Relaxed structures: amorphous Zr53Nb47 oxide

A learned potential made each cell by melting and quenching, and DFT then relaxed it at 0 K.

A cell of the glass, with its volume free (Nb14O67Zr16), relaxed in r2SCAN+rVV10:
97
Lattice="10.7264 0 0 0 10.7264 0 0 0 10.7264" pbc="T T T"
Zr 8.182 3.469 0.122
O 10.111 3.236 0.304
O 8.522 5.551 0.255
O 2.784 10.724 0.326
O 4.413 5.231 0.432
Nb 7.762 0.285 0.879
O 2.257 2.75 0.924
Zr 4.442 3.189 1.327
O 10.071 7.755 1.335
Zr 1.345 6.816 1.358
O 0.251 10.37 1.397
O 5.938 10.707 1.391
O 6.536 4.051 1.471
O 6.666 6.921 1.529
O 8.26 1.857 1.59
O 8.498 9.718 1.926
Zr 1.872 0.769 2.04
Nb 5.108 6.235 2.248
Zr 8.646 6.401 2.178
O 3.229 6.958 2.155
O 10.712 5.589 2.272
O 5.793 2.192 2.693
O 3.514 1.878 2.831
O 4.192 4.52 2.87
O 3.574 10.065 2.862
Nb 5.157 0.381 3.132
O 0.714 2.328 3.076
O 8.602 4.506 3.083
O 1.155 8.057 3.095
Zr 10.193 9.337 3.18
Nb 6.873 3.635 3.556
O 5.01 7.753 3.551
Zr 0.043 4.163 3.655
O 1.113 10.588 3.72
O 6.361 5.742 3.826
O 9.095 7.597 3.807
Zr 2.947 8.314 3.923
O 6.482 10.447 4.212
O 9.26 0.122 4.444
O 7.602 2.305 4.509
Zr 3.331 3.237 4.501
O 1.84 4.589 4.528
Zr 0.203 1.245 4.878
O 5.34 3.558 4.914
O 4.367 0.904 5.076
O 10.023 3.056 5.185
O 10.135 5.628 5.22
O 2.885 6.883 5.274
Nb 5.915 7.272 5.276
O 2.021 2.071 5.523
O 10.593 8.855 5.452
O 2.522 9.603 5.678
Zr 7.68 0.574 5.792
Nb 9.552 7.271 5.791
O 7.636 7.693 5.857
O 4.917 8.733 5.88
O 7.446 4.46 6.154
O 5.287 6.06 6.472
Nb 4.229 10.501 6.513
O 3.498 3.956 6.557
Zr 2.159 5.638 6.604
O 0.59 0.456 6.804
Nb 5.721 4.102 6.765
Zr 9.366 4.062 6.902
Nb 1.177 9.171 7.008
O 8.801 2.014 7.111
O 0.761 7.307 7.081
O 8.679 10.175 7.083
O 6.009 10.718 7.093
O 0.708 4.228 7.219
O 6.063 2.383 7.417
O 9.086 6.208 7.443
Zr 2.001 2.429 7.557
O 3.655 1.145 7.802
O 2.885 9.317 8.108
Zr 9.724 0.629 8.271
O 3.213 6.258 8.313
O 5.419 4.539 8.657
O 0.316 9.651 8.682
O 0.5 2.079 8.943
O 8.463 4.225 8.882
Nb 5.555 1.302 8.984
O 2.592 3.569 9.076
O 6.456 6.835 9.101
Nb 8.227 6.304 9.197
Nb 4.641 6.061 9.441
O 5.022 10.298 9.506
O 9.099 7.83 9.607
O 7.233 1.664 9.879
Nb 3.357 9.324 9.982
O 9.033 10.625 10.104
O 4.682 2.288 10.248
Nb 1.183 3.529 10.346
O 4.338 7.823 10.44
O 1.264 5.363 10.639
O 1.631 8.317 10.642
Zr 10.408 9.123 10.585

A cell of the glass, with its volume free (Nb14O67Zr16), relaxed in r2SCAN+rVV10:
97
Lattice="10.9418 0 0 0 10.9418 0 0 0 10.9418" pbc="T T T"
O 10.333 3.614 0.176
O 9.602 6.459 0.332
O 10.275 8.98 0.446
O 4.396 9.117 0.433
O 9.527 0.786 0.46
Nb 2.685 1.455 0.608
O 2.48 3.449 0.772
O 2.149 8.216 0.793
O 5.985 0.767 0.853
O 4.98 4.667 1.096
O 0.881 5.503 1.161
Zr 6.136 2.807 1.422
O 7.701 4.762 1.391
Nb 6.388 6.16 1.406
Nb 9.731 4.881 1.536
O 7.449 7.76 1.46
Zr 0.272 7.639 1.558
Zr 2.96 5.241 1.778
O 2.53 10.925 1.772
O 4.504 6.853 1.913
O 7.971 2.185 2.024
O 4.25 2.203 2.101
Nb 3.552 8.501 2.158
Nb 9.192 0.831 2.346
O 8.458 10.092 2.575
O 0.123 1.049 2.814
O 9.93 6.628 2.808
O 2.316 6.948 2.94
O 0.512 9.186 2.918
O 5.326 9.167 2.911
O 9.849 4.252 3.244
O 5.932 3.83 3.38
O 6.602 6.533 3.432
Zr 7.387 8.571 3.41
Nb 1.361 10.692 3.514
O 3.082 4.485 3.69
O 3 9.293 3.816
Zr 4.118 2.616 4.081
O 3.092 0.875 4.217
O 8.767 1.274 4.304
Zr 4.696 10.439 4.448
O 5.708 1.286 4.615
Nb 6.132 5.156 4.727
Zr 9.729 5.889 4.774
O 8.634 7.819 4.814
Zr 2.637 6.288 4.913
O 6.723 9.915 4.855
O 0.688 6.587 5.177
O 0.772 10.653 5.256
O 7.778 5.078 5.414
O 4.791 6.526 5.392
Nb 7.618 0.64 5.509
O 4.827 3.904 5.631
O 10.576 4.3 5.89
O 2.363 2.593 6.232
O 10.525 1.591 6.435
O 2.712 7.664 6.419
O 4.407 9.934 6.371
O 8.739 10.286 6.489
O 7.368 1.972 6.742
O 2.371 5.046 6.654
Nb 0.565 3.074 6.781
O 9.662 6.646 6.818
O 6.747 7.927 6.908
Nb 8.604 8.265 6.853
O 10.761 8.863 7.019
Zr 4.72 7.896 7.066
Nb 0.118 10.7 7.106
Nb 3.68 3.743 7.225
Zr 0.843 7.061 7.367
O 4.488 1.934 7.502
O 1.822 0.091 7.766
Zr 3.807 0.122 8.025
O 5.495 4.224 8.063
Zr 6.467 2.38 8.509
O 4.315 6.645 8.585
O 0.334 3.047 8.697
O 8.785 8.231 8.7
O 10.227 0.353 8.754
O 4.415 9.245 8.833
O 5.926 0.443 8.88
O 0.72 5.738 8.868
O 1.684 8.222 8.853
O 3.074 3.868 9.043
O 8.383 2.406 9.334
Nb 10.024 1.801 9.928
Zr 4.822 4.978 9.878
Zr 3.188 7.894 9.94
O 3.667 0.689 10.142
Zr 1.226 4.404 10.167
O 5.889 3.151 10.352
O 6.246 6.389 10.495
O 7.176 9.549 10.537
Nb 5.625 10.436 10.56
O 1.082 1.509 10.716
O 3.049 5.865 10.664
Zr 8.69 8.173 10.664

A cell of the glass, with its volume free (Nb14O67Zr16), relaxed in r2SCAN+rVV10:
97
Lattice="10.5389 0 0 0 10.5389 0 0 0 10.5389" pbc="T T T"
O 6.041 8.363 0.075
O 8.283 6.109 0.155
O 3.835 3.187 0.365
O 5.564 5.87 0.353
O 3.524 8.385 0.351
O 10.048 0.832 0.493
O 1.125 4.013 0.485
O 2.723 5.951 0.467
Zr 7.971 1.645 0.576
O 6.444 3.037 0.638
Nb 10.065 9.203 0.712
O 0.129 7.405 1.058
O 1.43 9.517 1.146
Zr 9.922 5.325 1.249
O 3.677 0.597 1.286
Nb 4.914 9.564 1.281
O 8.329 8.863 1.391
Zr 7.014 6.928 1.545
O 6.206 0.477 1.616
Zr 2.132 7.627 1.773
Zr 1.53 0.787 2.003
Zr 4.943 2.199 1.964
Zr 2.682 4.42 2.029
O 4.71 4.234 2.546
O 8.218 1.335 2.62
O 1.039 5.556 2.578
O 0.452 2.444 2.675
O 2.827 2.364 2.668
O 8.847 3.895 2.662
O 8.671 6.365 2.659
O 6.225 8.596 2.713
O 3.782 8.975 2.728
O 10.125 10.081 2.813
O 3.336 6.474 3.072
Zr 7.896 9.903 3.367
O 6.259 6.082 3.519
Nb 9.486 2.321 3.647
O 1.259 8 3.586
O 4.888 2.038 3.912
O 1.82 0.451 4.064
Zr 4.81 7.741 4.14
O 2.741 4.229 4.215
Zr 8.164 5.134 4.27
Nb 4.862 4.545 4.485
O 6.763 0.337 4.634
Nb 2.846 2.155 4.727
Zr 1.733 6.251 4.691
Zr 0.44 9.481 4.696
O 6.606 3.776 4.832
O 8.933 8.687 4.805
O 10.396 5.449 4.937
O 9.525 0.794 5.001
O 9.222 3.388 5.186
O 4.33 6.097 5.373
O 6.341 8.232 5.49
O 3.668 8.74 5.528
O 3.799 0.797 5.716
O 1.271 2.556 5.723
Zr 5.828 1.679 5.816
O 4.276 3.252 5.895
O 1.191 7.842 5.98
O 7.896 6.039 6.072
Nb 7.906 7.887 6.329
Nb 0.271 4.136 6.385
O 1.691 5.288 6.627
O 0.123 9.926 6.748
Nb 9.076 0.768 6.915
O 7.629 1.87 6.856
Nb 3.828 9.805 7.029
O 5.602 0.102 7.29
O 8.094 9.741 7.29
O 9.7 7.227 7.467
O 9.511 4.336 7.662
Nb 0.723 8.337 7.802
O 2.336 9.336 8.03
O 3.01 1.075 8.076
O 4.769 8.38 8.142
O 7.303 7.573 8.245
O 10.104 1.612 8.267
O 1.362 3.522 8.54
Zr 8.597 5.882 8.645
O 6.884 4.693 8.714
O 2.004 7.011 8.734
O 5.092 2.529 8.782
Zr 6.544 9.516 8.782
O 3.949 5.141 8.928
Nb 1.807 5.221 9.382
O 10.213 9.008 9.396
O 10.504 5.694 9.64
Zr 4.344 7.092 9.642
O 7.635 0.404 9.683
Nb 3.712 1.445 9.652
Nb 5.483 4.128 9.724
Nb 0.284 2.436 9.831
O 4.889 10.49 9.849
O 1.828 1.527 10.489
O 9.235 3.249 10.534

A cell of the glass, with its volume free (Nb14O67Zr16), relaxed in r2SCAN+rVV10:
97
Lattice="10.8615 0 0 0 10.8615 0 0 0 10.8615" pbc="T T T"
Zr 6.779 8.362 0.146
O 7.862 6.184 0.198
O 10.343 6.533 0.167
O 7.368 3.461 0.301
Zr 3.428 4.586 0.315
Zr 6.969 0.808 0.379
O 8.953 1.23 0.522
O 1.254 8.652 0.849
O 5.369 5.135 1.107
O 4.164 8.434 1.099
O 10.383 3.774 1.262
O 3.86 0.532 1.378
O 8.522 8.551 1.357
O 6.313 10.013 1.447
Nb 2.867 9.593 1.614
Zr 10.184 9.913 1.723
O 6.422 7.372 1.948
Zr 8.99 6.686 2.114
O 6.539 1.667 2.215
O 3.001 5.09 2.264
O 4.312 2.958 2.509
Zr 6.46 3.822 2.472
Zr 4.587 6.802 2.739
O 1.018 10.62 2.655
O 8.177 4.885 2.758
O 2.562 7.628 2.809
O 10.577 8.201 2.775
O 8.965 2.304 3.082
O 10.659 5.812 3.056
O 8.622 10.486 3.102
Zr 4.66 0.968 3.222
Zr 6.863 8.965 3.235
O 3.454 10.131 3.429
O 1.226 3.22 3.525
Zr 10.129 3.897 3.495
Nb 2.968 3.736 3.717
O 5.371 5.131 3.757
Nb 1.013 7.245 3.844
Nb 7.8 1.155 3.932
O 8.251 7.607 3.956
O 5.251 8.062 4.055
O 6.207 10.791 4.164
O 3.131 1.641 4.347
O 6.449 2.772 4.355
O 2.135 5.576 4.689
Zr 1.811 10.857 4.7
O 1.623 8.72 4.884
O 9.703 4.029 5.38
O 10.738 10.347 5.376
O 3.751 3.847 5.522
O 10.658 7.188 5.466
O 8.51 1.15 5.631
Zr 5.879 4.217 5.726
O 7.474 5.411 5.824
Zr 8.623 7.156 5.916
O 1.034 1.465 6.273
Nb 2.759 5.416 6.529
Nb 10.031 0.678 6.72
O 2.438 10.079 6.701
O 6.877 7.895 6.821
Zr 0.637 8.638 6.796
O 4.676 5.779 6.921
O 2.001 6.969 6.963
O 9.343 8.787 7.037
O 6.876 3.21 7.097
Zr 8.688 4.028 7.125
O 10.065 2.484 7.543
O 9.398 5.953 7.507
O 1.894 4.246 7.694
O 4.389 8.491 7.839
Nb 5.636 7.167 7.913
O 0.09 10.373 8.042
O 8.619 0.366 8.11
Zr 1.257 2.404 8.092
Nb 3.142 9.928 8.459
O 2.742 1.123 8.563
O 7.149 5.562 8.599
O 10.618 7.582 8.843
O 1.922 8.53 8.906
Nb 9.161 9.651 8.937
O 4.707 10.621 9.25
O 8.111 7.944 9.297
O 9.239 4.294 9.404
Nb 9.153 6.317 9.404
O 4.772 4.487 9.597
O 0.278 2.261 9.876
O 5.604 7.105 9.859
O 7.462 10.1 10.031
Nb 6.458 4.901 10.255
Nb 1.082 7.471 10.309
Nb 3.72 1.168 10.369
O 2.278 6.055 10.4
O 5.444 1.855 10.466
O 10.151 9.789 10.527
O 2.586 10.387 10.538
O 2.768 2.82 10.646
Nb 9.665 2.906 10.765
